Relaxed point defects in In6Ni13N4Pd4Pt (P4/mmm)

Each is one defect in a periodic cell, named by the atoms that it adds and removes. Nearby atoms may have rearranged, and its site needn't be the most stable one. Unless it was free, the lattice is the bulk crystal's, which may come from another functional.

One N vacancy (In30N19Ni65Pd20Pt5), relaxed in r2SCAN:
139
Lattice="7.7303 3.8652 0 19.3258 0 0 11.5955 7.7303 -23.4898" pbc="T T T"
In 15.461 7.729 -23.474
In 19.326 7.73 -23.471
In 23.191 7.731 -23.474
In 27.057 7.73 -23.474
In 30.921 7.731 -23.474
Ni 17.389 9.663 -23.477
Ni 21.259 9.667 -23.477
Ni 25.124 9.657 -23.477
Ni 28.993 9.663 -23.477
Ni 32.855 9.663 -23.46
Ni 13.529 7.734 -21.558
Ni 17.387 7.728 -21.564
Ni 21.265 7.732 -21.563
Ni 25.123 7.726 -21.558
Ni 28.989 7.73 -21.56
N 17.394 9.665 -21.57
Ni 19.324 9.67 -21.564
N 21.261 9.662 -21.57
Ni 23.191 9.663 -21.561
N 25.121 9.663 -21.57
Ni 27.058 9.655 -21.564
N 28.988 9.66 -21.57
Ni 30.926 9.662 -21.558
Ni 34.782 9.663 -21.558
N 32.854 9.662 -21.539
In 19.326 7.73 -19.668
Ni 17.392 9.667 -19.652
Ni 21.263 9.662 -19.651
Ni 25.118 9.661 -19.652
Ni 28.989 9.656 -19.652
In 23.219 7.697 -19.633
In 27.023 7.701 -19.633
In 15.432 7.762 -19.633
In 30.953 7.759 -19.633
Ni 32.854 9.662 -19.633
Ni 13.535 7.707 -17.764
Ni 17.393 7.729 -17.755
Ni 21.258 7.731 -17.755
Ni 28.989 7.73 -17.75
Ni 25.116 7.752 -17.763
N 17.389 9.667 -17.773
Ni 19.325 9.664 -17.754
N 21.262 9.667 -17.772
N 25.12 9.658 -17.773
Ni 27.057 9.661 -17.754
N 28.993 9.658 -17.773
Ni 30.9 9.656 -17.763
Ni 34.808 9.668 -17.763
Ni 23.191 9.663 -17.75
Ni 25.124 5.797 -16.08
Ni 9.679 5.805 -15.917
Ni 13.535 5.78 -15.917
Ni 17.387 5.814 -15.917
Ni 21.242 5.79 -15.917
In 19.326 7.73 -15.778
In 23.219 7.695 -15.818
In 27.022 7.702 -15.818
In 15.433 7.764 -15.818
In 30.956 7.757 -15.818
Pd 11.595 5.806 -13.882
Pd 15.461 5.797 -13.899
Pd 19.327 5.789 -13.882
Pd 23.189 5.793 -13.894
Pd 27.058 5.8 -13.894
Pd 13.532 7.726 -13.894
Pd 17.385 7.729 -13.881
Pd 21.267 7.73 -13.881
Pd 25.12 7.732 -13.894
Pd 28.989 7.73 -13.897
Pt 9.66 5.798 -11.767
Pt 13.529 5.801 -11.768
Pt 17.392 5.794 -11.768
Pt 21.262 5.797 -11.767
Pt 25.123 5.798 -11.772
In 15.46 7.729 -11.765
In 19.326 7.73 -11.769
In 23.191 7.732 -11.765
In 27.058 7.73 -11.765
In 30.919 7.73 -11.765
Pd 9.663 3.864 -9.647
Pd 13.527 3.867 -9.646
Pd 17.394 3.865 -9.646
Pd 21.258 3.865 -9.643
Pd 25.122 3.866 -9.646
Pd 11.594 5.798 -9.646
Pd 15.46 5.798 -9.643
Pd 19.327 5.799 -9.646
Pd 23.19 5.799 -9.645
Pd 27.055 5.797 -9.646
In 7.73 3.866 -7.72
In 11.595 3.866 -7.72
In 15.461 3.865 -7.721
In 19.325 3.865 -7.72
In 23.191 3.866 -7.72
Ni 13.526 5.799 -7.58
Ni 17.395 5.797 -7.58
Ni 21.258 5.801 -7.58
Ni 25.123 5.798 -7.579
Ni 28.987 5.796 -7.579
Ni 3.865 1.933 -5.724
N 5.798 1.934 -5.718
Ni 7.73 1.933 -5.727
N 9.663 1.933 -5.718
Ni 11.596 1.933 -5.725
N 13.528 1.933 -5.717
Ni 15.46 1.932 -5.724
N 17.393 1.933 -5.717
Ni 19.326 1.934 -5.723
N 21.258 1.933 -5.716
Ni 9.663 3.866 -5.725
Ni 13.528 3.866 -5.726
Ni 17.393 3.866 -5.724
Ni 21.259 3.866 -5.725
Ni 25.124 3.866 -5.724
Ni 5.799 1.934 -3.822
Ni 9.662 1.933 -3.822
Ni 13.529 1.933 -3.822
Ni 17.394 1.934 -3.821
Ni 21.259 1.935 -3.818
In 7.731 3.866 -3.814
In 11.596 3.866 -3.815
In 15.461 3.866 -3.815
In 19.326 3.866 -3.814
In 23.191 3.866 -3.814
Ni 3.864 1.933 -1.895
N 5.797 1.933 -1.895
Ni 7.729 1.931 -1.896
N 9.663 1.934 -1.895
Ni 11.595 1.933 -1.898
N 13.529 1.932 -1.895
Ni 15.462 1.934 -1.897
N 17.394 1.933 -1.895
Ni 19.328 1.932 -1.895
N 21.259 1.933 -1.89
Ni 9.664 3.867 -1.896
Ni 13.529 3.864 -1.898
Ni 17.392 3.867 -1.897
Ni 21.258 3.864 -1.895
Ni 25.124 3.865 -1.898
